Relaxed point defects in TiSn4O10 (P-1)

Each is one defect in a periodic cell, named by the atoms that it adds and removes. Nearby atoms may have rearranged, and its site needn't be the most stable one. Unless it was free, the lattice is the bulk crystal's, which may come from another functional.

Ti in place of one O atom (O79Sn32Ti9, charge +4), loosely relaxed in r2SCAN:
120
Lattice="9.4578 -5.6792 0.0118 9.4711 5.6783 -0.0092 0.011 2.6029 13.1172" pbc="T T T"
Sn 9.517 -5.493 0.038
Sn 9.429 0.081 0.045
Sn 14.257 0.072 0.015
Sn 7.157 2.933 0.022
Sn 11.833 2.881 0.047
Sn 7.071 -2.802 0.066
Sn 4.851 0.02 0.086
Sn 11.777 -2.48 0.327
O 3.103 1.177 0.537
O 7.947 -4.471 0.81
O 7.948 1.21 0.782
O 12.741 1.186 0.768
O 8.673 4.112 0.771
O 3.843 -1.601 0.876
O 8.566 -1.637 0.873
O 13.405 -1.593 0.875
O 6.092 -2.916 1.849
O 10.443 -0.233 1.82
O 10.837 2.713 1.805
O 6.162 2.814 1.811
O 10.774 -3.004 1.922
O 0.966 -0.182 1.903
O 5.639 -0.098 1.922
O 15.122 -0.118 1.882
Sn 2.386 1.072 2.636
Sn 11.836 1.088 2.608
Sn 7.08 1.175 2.65
Ti 9.467 3.972 2.595
Ti 4.712 -1.751 2.67
Ti 9.354 -1.7 2.683
Ti 14.285 -1.664 2.702
Sn 16.566 1.133 2.655
O 3.859 2.348 3.288
O 8.572 2.383 3.347
O 8.541 -3.288 3.41
O 12.831 -0.555 3.396
O 3.37 -0.537 3.42
O 8.07 -0.5 3.395
O 13.276 2.374 3.364
O 8.075 5.136 3.375
O 10.395 3.863 4.337
O 5.648 -1.833 4.377
O 10.354 -1.803 4.386
O 10.941 1.005 4.431
O 5.649 3.836 4.391
O 1.517 1.045 4.491
O 6.211 1.031 4.479
O 15.649 1.007 4.464
Sn 7.109 -0.658 5.227
Sn 11.831 -0.674 5.21
Sn 4.695 2.165 5.212
Sn 9.49 2.205 5.19
Sn 14.176 2.186 5.222
Sn 7.122 5.029 5.214
Sn 11.841 5.003 5.225
Sn 9.508 -3.465 5.267
O 8.021 -2.313 6.033
O 8.568 0.539 6.022
O 13.262 0.514 6.024
O 8.052 3.395 6.011
O 8.57 6.232 6.009
O 12.739 -2.314 6.061
O 3.83 0.507 6.051
O 12.764 3.377 6.066
O 6.191 -0.825 7.065
O 10.936 -0.778 7.101
O 15.055 2.024 7.079
O 5.634 2.064 7.079
O 10.379 2.096 7.061
O 6.19 4.894 7.075
O 10.92 4.905 7.072
O 10.347 -3.578 7.196
Sn 7.059 -2.51 7.818
Sn 9.497 0.437 7.845
Sn 7.127 3.22 7.814
Sn 9.427 6.033 7.842
Sn 11.844 -2.403 7.919
Sn 4.787 0.368 7.863
Sn 14.143 0.358 7.856
Sn 11.829 3.264 7.899
O 3.297 1.598 8.64
O 8.52 -1.282 8.666
O 7.98 1.544 8.653
O 12.698 1.549 8.682
O 17.443 1.549 8.658
O 8.531 4.389 8.741
O 13.288 -1.272 8.836
O 13.244 4.481 8.8
O 10.303 0.215 9.749
O 6.184 3.139 9.704
O 10.836 3.145 9.722
O 15.615 3.127 9.674
O 10.295 5.875 9.706
O 5.628 0.228 9.766
O 15.063 0.265 9.77
O 10.977 -2.429 10.009
Sn 2.486 1.03 10.331
Ti 9.167 -1.343 10.353
Ti 5.021 4.332 10.436
Sn 7.115 1.449 10.488
Sn 11.761 1.485 10.484
Sn 16.585 1.493 10.497
Ti 14.261 4.207 10.487
Ti 9.396 4.266 10.506
O 8.546 -2.883 11.214
O 3.901 2.626 11.242
O 13.343 2.618 11.242
O 8.1 -0.166 11.341
O 8.549 2.724 11.264
O 8.024 5.503 11.262
O 12.469 -0.381 11.428
O 12.862 5.33 11.378
Ti 2.351 3.558 11.641
O 1.689 1.551 12.186
O 5.622 4.293 12.246
O 10.333 4.339 12.248
O 15.164 4.273 12.208
O 6.244 1.445 12.333
O 10.868 1.477 12.321
O 15.697 1.466 12.332

Ti in place of one O atom (O79Sn32Ti9, charge +6), loosely relaxed in r2SCAN:
120
Lattice="9.4578 -5.6792 0.0118 9.4711 5.6783 -0.0092 0.011 2.6029 13.1172" pbc="T T T"
Sn 9.479 -0.047 0.003
Sn 7.121 2.811 0.009
Sn 0.037 0.024 0.062
O 3.303 1.11 0.731
O 7.968 -4.552 0.8
O 12.727 1.127 0.791
O 8.063 1.16 0.83
O 3.82 -1.687 0.857
O 8.564 -1.718 0.897
O 13.311 -1.733 0.872
O 8.614 4.017 0.907
O 10.93 -3.051 1.811
O 6.085 -2.956 1.787
O 15.094 -0.228 1.831
O 10.893 2.709 1.835
O 5.669 -0.216 1.903
O 10.353 -0.235 1.884
O 6.203 2.707 1.865
O 0.828 -0.052 2.14
Ti 9.603 -1.956 2.458
Ti 4.698 -1.84 2.534
Ti 14.246 -1.82 2.539
Ti 9.51 3.725 2.506
Sn 2.593 1.019 2.588
Sn 7.153 1.01 2.626
Sn 11.821 1.01 2.622
Sn 16.399 1.086 2.565
O 8.572 -3.445 3.292
O 3.396 -0.647 3.386
O 12.886 -0.552 3.367
O 3.888 2.341 3.376
O 8.629 2.32 3.408
O 13.248 2.3 3.392
O 8.028 5.149 3.479
O 8.148 -0.606 3.699
O 10.54 -1.833 4.249
Sn 9.44 6.38 4.222
O 5.559 -1.893 4.373
O 6.244 1.147 4.433
O 5.537 3.883 4.421
O 10.311 4.068 4.428
O 10.83 0.875 4.512
O 15.655 1.005 4.456
O 1.828 1.082 4.58
Ti 9.214 -1.024 5.21
Sn 12.09 -0.704 5.181
Sn 14.18 2.141 5.244
Sn 12.05 4.938 5.238
Sn 4.713 2.227 5.266
Sn 9.498 2.314 5.296
Sn 6.934 4.994 5.313
Sn 6.531 -0.539 5.392
O 7.996 -2.078 6.038
O 4.129 0.365 5.984
O 8.593 6.189 6.028
O 12.66 -2.39 6.138
O 13.356 0.492 6.133
O 8.524 0.563 6.078
O 12.722 3.276 6.101
O 7.972 3.394 6.08
O 10.678 -0.9 6.865
O 5.61 2.098 7.109
O 10.372 2.12 7.125
O 15.189 2.117 7.056
O 10.997 5.024 7.06
O 6.199 4.956 7.175
O 6.17 -0.715 7.307
Sn 9.382 5.91 7.912
Sn 7.134 -2.386 7.959
Sn 11.905 -2.201 8.027
Sn 4.695 0.494 8.032
Sn 9.477 0.499 8.01
Sn 14.284 0.539 8.014
Sn 7.052 3.265 7.951
Sn 11.827 3.328 7.979
O 3.108 1.624 8.568
O 17.581 1.625 8.642
O 7.952 1.587 8.694
O 12.742 1.644 8.685
O 8.588 -1.211 8.775
O 13.336 -1.119 8.796
O 8.536 4.353 8.805
O 13.292 4.477 8.785
O 10.777 -2.559 9.646
O 10.475 0.195 9.739
O 15.628 3.132 9.74
O 10.366 5.899 9.733
O 5.621 0.281 9.842
O 15.2 0.255 9.813
O 6.094 3.142 9.751
O 10.838 3.143 9.755
Sn 2.325 1.516 10.507
Sn 7.103 1.526 10.54
Sn 11.855 1.516 10.521
Sn 16.636 1.517 10.546
Ti 14.223 4.34 10.527
Ti 9.425 -1.333 10.55
Ti 9.491 4.334 10.582
Ti 4.8 4.361 10.572
O 3.82 2.773 11.232
O 8.605 -2.905 11.301
O 8.116 -0.123 11.307
O 12.879 -0.105 11.301
O 8.562 2.761 11.293
O 13.297 2.776 11.261
O 8.144 5.56 11.347
O 12.809 5.565 11.268
O 10.403 -1.438 12.274
O 5.675 4.237 12.289
O 10.387 4.238 12.293
O 15.099 4.251 12.265
O 6.259 1.413 12.386
O 10.957 1.39 12.36
O 15.717 1.42 12.383
O 10.956 7.105 12.399
Sn 7.114 -0.29 13.095
Sn 11.895 -0.289 13.061
Sn 4.777 2.55 13.091
Sn 14.197 2.559 13.089
Sn 11.889 5.385 13.067

Ti in place of one O atom (O79Sn32Ti9, charge +3, atomic moments summing to 0.9 μB), loosely relaxed in r2SCAN:
120
Lattice="9.4578 -5.6792 0.0118 9.4711 5.6783 -0.0092 0.011 2.6029 13.1172" pbc="T T T"
Sn 9.497 -5.564 0.034
Sn 7.09 -2.835 0.041
Sn 9.417 0.091 0.028
Sn 7.14 2.905 0.006
Sn 11.835 2.881 0.032
Sn 4.857 -0.004 0.066
Sn 11.531 -2.474 0.352
O 3.169 1.104 0.59
O 7.959 -4.5 0.809
O 8.639 -1.696 0.834
O 7.939 1.193 0.79
O 12.718 1.177 0.753
O 8.642 4.076 0.791
O 3.872 -1.655 0.873
O 13.267 -1.636 0.872
O 6.126 -2.925 1.841
O 10.43 -0.245 1.806
O 10.844 2.714 1.809
O 6.131 2.792 1.789
O 0.95 -0.178 1.9
O 5.64 -0.123 1.92
O 15.083 -0.149 1.861
O 10.822 -2.971 2.116
Ti 4.722 -1.773 2.646
Sn 2.42 1.04 2.629
Sn 11.829 1.071 2.598
Sn 16.542 1.099 2.64
Sn 7.058 1.173 2.65
Ti 9.474 3.955 2.602
Ti 9.346 -1.724 2.717
Ti 14.215 -1.713 2.652
O 3.887 2.304 3.305
O 13.294 2.339 3.347
O 8.562 2.373 3.349
O 8.508 -3.299 3.42
O 3.362 -0.58 3.419
O 12.796 -0.583 3.394
O 8.055 -0.507 3.385
O 8.072 5.125 3.371
O 10.383 3.86 4.344
O 5.65 -1.841 4.376
O 10.288 -1.774 4.445
O 10.938 1.006 4.426
O 5.635 3.836 4.363
O 1.518 1.033 4.487
O 6.221 1.028 4.491
O 15.65 0.995 4.46
Sn 7.109 -0.668 5.232
Sn 11.821 -0.677 5.214
Sn 4.71 2.176 5.225
Sn 9.483 2.195 5.197
Sn 14.181 2.184 5.214
Sn 7.116 5.007 5.201
Sn 11.843 5.004 5.229
Sn 9.497 -3.487 5.271
O 8 -2.333 6.041
O 12.717 -2.329 6.043
O 3.84 0.506 6.047
O 8.582 0.519 6.023
O 13.271 0.508 6.004
O 8.036 3.372 6.014
O 8.575 6.206 6.014
O 12.757 3.368 6.05
O 6.198 -0.801 7.077
O 10.956 -0.762 7.116
O 15.057 2.035 7.075
O 5.632 2.072 7.088
O 10.382 2.099 7.06
O 6.203 4.899 7.058
O 10.927 4.912 7.076
O 10.343 -3.574 7.192
Sn 7.049 -2.49 7.839
Sn 14.154 0.358 7.839
Sn 7.12 3.235 7.837
Sn 11.85 -2.403 7.923
Sn 4.77 0.38 7.877
Sn 9.507 0.441 7.858
Sn 11.838 3.273 7.894
Sn 9.439 6.045 7.858
O 12.7 1.547 8.647
O 3.276 1.584 8.645
O 8.553 -1.288 8.663
O 7.993 1.552 8.651
O 17.452 1.569 8.665
O 8.542 4.402 8.741
O 13.348 -1.303 8.751
O 13.29 4.444 8.771
O 15.088 0.268 9.737
O 6.175 3.135 9.705
O 10.852 3.149 9.715
O 15.634 3.159 9.699
O 10.327 5.904 9.721
O 5.638 0.243 9.768
O 10.319 0.217 9.765
O 11 -2.434 10.026
Ti 9.215 -1.367 10.353
Sn 2.433 1.232 10.401
Ti 4.982 4.362 10.44
Sn 7.127 1.467 10.488
Sn 11.809 1.48 10.467
Sn 16.573 1.505 10.498
Ti 9.438 4.299 10.502
Ti 14.244 4.268 10.5
O 8.56 -2.892 11.244
O 12.676 -0.332 11.203
O 13.351 2.662 11.212
O 8.104 -0.179 11.318
O 3.881 2.68 11.275
O 8.552 2.75 11.254
O 12.825 5.417 11.333
O 8.04 5.531 11.261
Ti 11.841 -1.899 11.781
O 5.659 4.276 12.233
O 15.131 4.263 12.236
O 6.275 1.434 12.343
O 15.671 1.449 12.33
O 1.643 1.584 12.281
O 10.935 1.62 12.287
O 10.315 4.373 12.253
Sn 14.203 2.617 13.116

Ti in place of one O atom (O79Sn32Ti9, charge +1, atomic moments summing to 0.8 μB), loosely relaxed in r2SCAN:
120
Lattice="9.4578 -5.6792 0.0118 9.4711 5.6783 -0.0092 0.011 2.6029 13.1172" pbc="T T T"
Sn 9.498 -5.528 0.027
Sn 7.089 -2.842 0.036
Sn 4.832 -0.008 0.045
Sn 9.423 0.106 0.021
Sn 7.14 2.903 -0.003
Sn 11.842 2.869 0.016
Sn 11.444 -2.456 0.304
O 3.168 1.033 0.617
O 7.912 -4.514 0.82
O 8.659 -1.696 0.829
O 7.949 1.201 0.795
O 12.721 1.177 0.761
O 8.639 4.085 0.788
O 3.888 -1.69 0.877
O 13.233 -1.637 0.893
O 10.402 -0.205 1.829
O 10.848 2.719 1.806
O 6.134 2.793 1.79
O 6.133 -2.907 1.851
O 5.642 -0.123 1.907
O 15.066 -0.144 1.866
O 10.412 5.49 1.961
O 10.847 -2.921 2.163
Ti 4.727 -1.761 2.634
Ti 14.187 -1.721 2.621
Sn 2.425 1.057 2.61
Sn 11.83 1.083 2.606
Sn 16.53 1.1 2.644
Ti 9.474 3.97 2.581
Ti 9.377 -1.729 2.713
Sn 7.063 1.17 2.652
O 3.895 2.301 3.31
O 8.506 -3.3 3.419
O 3.368 -0.572 3.414
O 12.789 -0.578 3.403
O 8.051 -0.512 3.383
O 13.3 2.343 3.357
O 8.559 2.367 3.363
O 8.056 5.12 3.37
O 5.651 -1.837 4.381
O 10.949 1.014 4.441
O 5.627 3.839 4.362
O 10.38 3.855 4.357
O 10.277 -1.755 4.471
O 1.535 1.044 4.486
O 6.216 1.024 4.489
O 15.652 0.994 4.467
Sn 7.12 -0.671 5.225
Sn 11.828 -0.673 5.228
Sn 4.713 2.183 5.226
Sn 9.478 2.198 5.204
Sn 14.194 2.194 5.224
Sn 7.115 4.994 5.197
Sn 11.842 5.002 5.218
Sn 9.499 -3.49 5.261
O 8.005 -2.337 6.033
O 12.706 -2.34 6.041
O 3.849 0.497 6.036
O 8.585 0.518 6.024
O 13.288 0.513 6.01
O 8.026 3.366 6.034
O 8.587 6.194 6.002
O 12.756 3.368 6.051
O 6.212 -0.794 7.072
O 10.965 -0.757 7.113
O 5.636 2.069 7.078
O 10.379 2.093 7.065
O 15.083 2.054 7.078
O 6.21 4.908 7.055
O 10.929 4.91 7.067
O 10.343 -3.579 7.176
Sn 7.094 -2.462 7.855
Sn 11.835 -2.404 7.94
Sn 4.778 0.377 7.873
Sn 9.497 0.426 7.876
Sn 14.175 0.373 7.851
Sn 7.099 3.247 7.866
Sn 11.834 3.271 7.9
Sn 9.446 6.047 7.857
O 3.284 1.568 8.623
O 7.985 1.56 8.647
O 12.714 1.559 8.641
O 17.443 1.55 8.646
O 8.595 -1.285 8.672
O 13.365 -1.314 8.703
O 8.548 4.405 8.738
O 13.296 4.441 8.756
O 15.087 0.249 9.734
O 10.327 0.251 9.748
O 6.152 3.124 9.71
O 15.618 3.146 9.677
O 10.864 3.153 9.719
O 10.352 5.894 9.708
O 5.649 0.233 9.761
O 11.001 -2.5 9.977
Ti 9.273 -1.399 10.435
Sn 2.456 1.248 10.399
Sn 7.128 1.47 10.489
Sn 11.821 1.454 10.471
Sn 16.554 1.484 10.485
Ti 9.454 4.309 10.499
Ti 14.251 4.258 10.495
Ti 4.889 4.356 10.473
O 12.717 -0.347 11.134
O 13.372 2.654 11.195
O 17.966 2.75 11.205
O 8.101 -0.164 11.337
O 3.864 2.705 11.262
O 8.552 2.757 11.254
O 12.846 5.401 11.312
O 8.041 5.522 11.255
Ti 11.716 -1.892 11.864
O 5.669 4.271 12.24
O 15.123 4.251 12.243
O 6.264 1.432 12.348
O 15.644 1.425 12.327
O 1.67 1.521 12.266
O 11.011 1.778 12.301
O 10.298 4.406 12.252
Sn 14.186 2.597 13.112

Ti in place of one O atom (O79Sn32Ti9, charge +5, atomic moments summing to 0.7 μB), loosely relaxed in r2SCAN:
120
Lattice="9.4578 -5.6792 0.0118 9.4711 5.6783 -0.0092 0.011 2.6029 13.1172" pbc="T T T"
Sn 7.111 2.799 -0.002
Sn 0.028 0.024 0.064
O 3.304 1.112 0.738
O 7.961 -4.551 0.801
O 12.721 1.123 0.799
O 8.057 1.156 0.824
O 3.825 -1.688 0.862
O 8.568 -1.71 0.887
O 13.309 -1.737 0.871
O 8.608 4.009 0.903
O 6.092 -2.953 1.787
O 10.932 -3.041 1.82
O 15.089 -0.228 1.83
O 10.893 2.71 1.844
O 5.676 -0.214 1.907
O 10.35 -0.225 1.875
O 6.2 2.702 1.858
O 0.829 -0.048 2.136
Ti 9.593 -1.941 2.456
Ti 4.699 -1.845 2.535
Ti 14.246 -1.827 2.542
Ti 9.506 3.734 2.509
Sn 2.593 1.022 2.594
Sn 7.161 1.008 2.625
Sn 11.821 1.009 2.629
Sn 16.399 1.082 2.562
O 8.569 -3.439 3.283
O 3.403 -0.646 3.386
O 12.878 -0.561 3.364
O 3.899 2.337 3.382
O 8.628 2.322 3.402
O 13.259 2.296 3.385
O 8.035 5.149 3.46
O 8.152 -0.605 3.685
O 10.528 -1.835 4.245
Sn 9.435 6.393 4.227
O 5.565 -1.892 4.375
O 15.654 1.001 4.448
O 6.249 1.151 4.428
O 5.556 3.888 4.407
O 10.321 4.059 4.419
O 10.833 0.883 4.502
O 1.831 1.077 4.576
Ti 9.199 -1.038 5.217
Sn 12.079 -0.714 5.179
Sn 14.189 2.133 5.243
Sn 12.063 4.933 5.24
Sn 4.739 2.242 5.281
Sn 9.505 2.314 5.292
Sn 6.95 4.995 5.314
Sn 6.51 -0.527 5.403
O 7.969 -2.084 6.035
O 4.161 0.362 5.983
O 8.572 6.17 6.004
O 12.671 -2.394 6.121
O 13.344 0.487 6.115
O 8.507 0.559 6.07
O 12.739 3.263 6.09
O 7.966 3.374 6.06
O 10.646 -0.886 6.823
O 11.044 4.99 7.043
O 5.651 2.101 7.121
O 10.377 2.106 7.115
O 15.168 2.093 7.068
O 6.166 4.932 7.157
O 6.177 -0.72 7.322
Sn 9.536 6.123 7.899
Sn 7.112 -2.403 7.971
Sn 11.793 -2.319 7.992
Sn 4.721 0.502 8.048
Sn 9.478 0.495 8.006
Sn 14.239 0.486 7.999
Sn 7.113 3.312 7.959
Sn 11.833 3.322 7.971
O 3.155 1.6 8.637
O 7.98 1.614 8.699
O 12.731 1.629 8.681
O 17.507 1.619 8.679
O 8.61 4.472 8.73
O 8.591 -1.223 8.771
O 13.253 -1.183 8.767
O 13.304 4.47 8.792
O 10.803 -2.548 9.749
O 10.457 0.198 9.744
O 10.835 3.137 9.743
O 6.12 3.165 9.743
O 15.148 0.243 9.806
O 15.606 3.145 9.759
O 10.407 5.912 9.809
O 5.638 0.283 9.858
Sn 7.113 1.538 10.542
Sn 11.845 1.511 10.517
Sn 16.6 1.508 10.544
Ti 4.761 4.344 10.533
Ti 14.22 4.34 10.532
Ti 9.484 4.361 10.519
Ti 9.423 -1.35 10.551
Sn 2.356 1.517 10.558
O 8.113 -0.12 11.306
O 12.859 -0.118 11.296
O 3.843 2.761 11.255
O 8.568 2.773 11.281
O 13.288 2.771 11.264
O 18.052 2.769 11.306
O 8.118 5.553 11.333
O 12.834 5.564 11.305
O 10.383 -1.427 12.3
O 5.659 4.241 12.272
O 15.099 4.242 12.278
O 10.382 4.252 12.277
O 6.265 1.419 12.389
O 10.961 1.393 12.361
O 15.702 1.412 12.384
O 10.971 7.118 12.44
Sn 7.116 -0.288 13.088
Sn 11.888 -0.291 13.064
Sn 4.791 2.559 13.104
Sn 9.496 2.573 13.101
Sn 14.188 2.556 13.091
Sn 11.877 5.379 13.08

Sn in place of one O atom (O79Sn33Ti8, charge +2), loosely relaxed in r2SCAN:
120
Lattice="9.4578 -5.6792 0.0118 9.4711 5.6783 -0.0092 0.011 2.6029 13.1172" pbc="T T T"
Sn 7.121 -2.836 0.015
Sn 4.802 -0.041 0.033
Sn 14.288 0.079 0.006
Sn 11.834 2.815 -0.002
Sn 11.512 -1.954 0.654
O 8.059 -4.472 0.81
O 3.274 1.044 0.788
O 7.928 1.196 0.809
O 12.737 1.151 0.751
O 3.864 -1.714 0.861
O 8.597 -1.644 0.859
O 13.426 -1.545 0.92
O 8.531 3.996 0.852
O 10.539 -0.329 1.708
O 6.147 -2.943 1.818
O 10.827 2.666 1.795
O 6.095 2.75 1.795
O 5.666 -0.176 1.885
O 15.164 -0.134 1.866
O 10.401 5.453 1.85
O 10.706 -3.013 2.196
Ti 4.739 -1.764 2.61
Sn 2.392 1.041 2.631
Sn 11.855 1.091 2.609
Sn 16.567 1.089 2.631
Ti 9.485 3.944 2.621
Ti 9.285 -1.798 2.744
Ti 14.255 -1.73 2.673
Sn 7.041 1.151 2.655
O 3.85 2.348 3.34
O 13.305 2.34 3.343
O 3.365 -0.58 3.416
O 12.791 -0.585 3.387
O 8.068 -0.488 3.403
O 8.528 2.37 3.363
O 8.117 5.141 3.398
O 8.433 -3.285 3.485
O 10.395 3.826 4.336
O 5.662 -1.851 4.354
O 10.898 0.98 4.393
O 5.672 3.83 4.377
O 10.259 -1.772 4.465
O 1.473 0.995 4.469
O 6.18 1.006 4.479
O 15.652 0.979 4.451
Sn 7.095 -0.67 5.237
Sn 11.808 -0.679 5.21
Sn 4.704 2.185 5.232
Sn 9.457 2.185 5.195
Sn 14.195 2.183 5.2
Sn 7.13 5.01 5.211
Sn 11.848 4.998 5.218
Sn 9.489 -3.49 5.292
O 12.708 -2.322 6.037
O 8.552 0.528 6.031
O 13.254 0.521 5.99
O 8.042 3.379 6.044
O 12.769 3.371 6.039
O 8.561 6.213 6.033
O 7.997 -2.32 6.063
O 3.808 0.525 6.056
O 10.4 2.076 7.028
O 6.187 4.898 7.045
O 10.368 -3.614 7.143
O 6.152 -0.802 7.061
O 10.926 -0.773 7.091
O 15.069 2.027 7.056
O 5.637 2.063 7.071
O 10.91 4.892 7.053
Sn 14.148 0.364 7.826
Sn 7.023 -2.469 7.851
Sn 11.828 -2.416 7.917
Sn 4.743 0.4 7.89
Sn 9.5 0.447 7.855
Sn 7.087 3.252 7.867
Sn 11.831 3.267 7.876
Sn 9.45 6.051 7.868
O 8.008 1.581 8.645
O 12.718 1.572 8.632
O 13.341 -1.305 8.693
O 8.505 -1.243 8.66
O 3.282 1.587 8.683
O 17.47 1.6 8.658
O 8.516 4.43 8.746
O 13.292 4.429 8.754
O 5.665 0.221 9.741
O 10.339 0.199 9.741
O 15.116 0.235 9.703
O 6.087 3.095 9.695
O 10.838 3.15 9.681
O 15.601 3.141 9.693
O 10.354 5.9 9.713
O 10.862 -2.523 9.787
Ti 9.271 -1.389 10.304
Ti 4.863 4.387 10.429
Sn 2.362 1.391 10.458
Sn 7.115 1.468 10.467
Sn 11.835 1.497 10.458
Sn 16.563 1.493 10.473
Ti 9.456 4.327 10.481
Ti 14.197 4.298 10.478
O 12.799 -0.208 11.096
O 8.539 -2.889 11.242
O 13.344 2.735 11.24
O 8.472 2.81 11.219
O 8.15 -0.158 11.315
O 12.84 5.51 11.294
O 8.057 5.561 11.278
O 3.66 2.835 11.357
Sn 11.618 -1.517 12.2
O 10.853 1.743 12.185
O 5.641 4.237 12.219
O 15.168 4.289 12.221
O 10.294 4.358 12.234
O 6.242 1.419 12.317
O 15.681 1.451 12.314
O 10.955 7.06 12.307
Sn 9.349 2.712 13.08
Sn 7.076 5.459 13.096
Sn 9.425 8.194 13.092

Sn in place of one O atom (O79Sn33Ti8, charge +4), loosely relaxed in r2SCAN:
120
Lattice="9.4578 -5.6792 0.0118 9.4711 5.6783 -0.0092 0.011 2.6029 13.1172" pbc="T T T"
Sn 9.445 0.001 0.001
Sn 14.214 0.011 0.008
Sn 7.114 2.875 0.029
Sn 7.066 -2.819 0.055
Sn 0.056 0.015 0.056
O 7.967 -4.532 0.747
O 3.229 1.146 0.72
O 7.989 1.175 0.75
O 8.569 -1.67 0.847
O 13.298 -1.709 0.779
O 12.719 1.148 0.761
O 8.594 4.024 0.847
O 3.817 -1.681 0.858
O 6.076 -2.984 1.826
O 10.863 -2.953 1.803
O 5.627 -0.192 1.836
O 10.373 -0.165 1.847
O 6.115 2.716 1.808
O 10.847 2.699 1.797
O 0.937 -0.176 1.895
O 15.076 -0.197 1.862
Ti 4.744 -1.761 2.594
Ti 14.143 -1.778 2.563
Ti 9.516 -1.717 2.574
Sn 16.542 1.04 2.569
Sn 2.382 1.095 2.604
Sn 7.087 1.065 2.582
Sn 11.845 1.069 2.616
Ti 9.473 3.873 2.566
O 8.507 -3.322 3.257
O 3.847 2.324 3.335
O 8.544 2.337 3.339
O 8.092 -0.569 3.363
O 12.788 -0.605 3.398
O 3.372 -0.536 3.408
O 13.273 2.347 3.361
O 8.126 5.134 3.371
O 5.657 3.842 4.315
O 10.371 3.8 4.332
O 5.644 -1.875 4.355
O 10.35 -1.866 4.387
O 6.188 0.936 4.42
O 1.498 1.025 4.503
O 10.957 0.967 4.467
O 15.735 1.01 4.454
Sn 9.317 -3.544 5.053
Sn 11.839 4.903 5.138
Sn 7.139 4.96 5.147
Sn 7.126 -0.736 5.162
Sn 14.205 2.142 5.183
Sn 4.821 2.194 5.162
Sn 9.471 2.152 5.181
Sn 11.842 -0.707 5.264
O 12.759 -2.375 5.996
O 8.54 0.496 5.976
O 13.327 0.48 6.047
O 8.046 3.348 6.017
O 12.779 3.349 6.04
O 8.604 6.203 6.022
O 8.089 -2.322 6.089
O 3.642 0.641 6.125
O 6.202 -0.793 7.02
Sn 2.148 1.99 7.008
O 5.653 2.026 7.039
O 6.311 4.93 7.036
O 10.343 2.067 7.066
O 15.114 2.104 7.057
O 10.946 4.93 7.051
O 10.926 -0.79 7.199
Sn 9.343 0.422 7.821
Sn 7.087 3.224 7.838
Sn 7.088 -2.413 7.904
Sn 4.809 0.353 7.912
Sn 14.342 0.427 7.853
Sn 11.843 3.222 7.863
Sn 9.349 5.922 7.891
O 13.589 -1.344 8.639
O 3.284 1.532 8.633
O 12.638 1.382 8.663
O 7.931 1.557 8.655
O 17.502 1.595 8.656
O 13.35 4.351 8.725
O 8.528 -1.225 8.781
O 8.528 4.337 8.776
Sn 11.761 -0.937 9.068
O 10.789 -2.521 9.744
O 10.333 0.3 9.73
O 6.194 3.16 9.72
O 10.887 3.219 9.675
O 15.641 3.162 9.727
O 10.347 5.94 9.716
O 5.666 0.252 9.768
O 15.148 0.259 9.751
Sn 2.377 1.515 10.468
Sn 7.12 1.518 10.522
Sn 16.565 1.499 10.508
Ti 4.971 4.307 10.544
Ti 14.229 4.379 10.522
Ti 9.2 -1.404 10.602
Sn 11.817 1.694 10.576
Ti 9.471 4.383 10.555
O 12.651 -0.224 11.032
O 8.611 2.734 11.231
O 3.864 2.784 11.187
O 8.037 -0.138 11.325
O 18.012 2.716 11.3
O 13.356 2.766 11.251
O 8.079 5.53 11.296
O 12.818 5.547 11.263
O 10.321 -1.4 12.233
O 10.393 4.245 12.232
O 15.674 1.429 12.339
O 6.214 1.454 12.344
O 5.639 4.288 12.275
O 15.111 4.284 12.25
O 10.959 7.116 12.308
O 10.948 1.435 12.355
Sn 11.816 -0.268 13.067
Sn 4.705 2.573 13.103
Sn 11.85 5.436 13.103
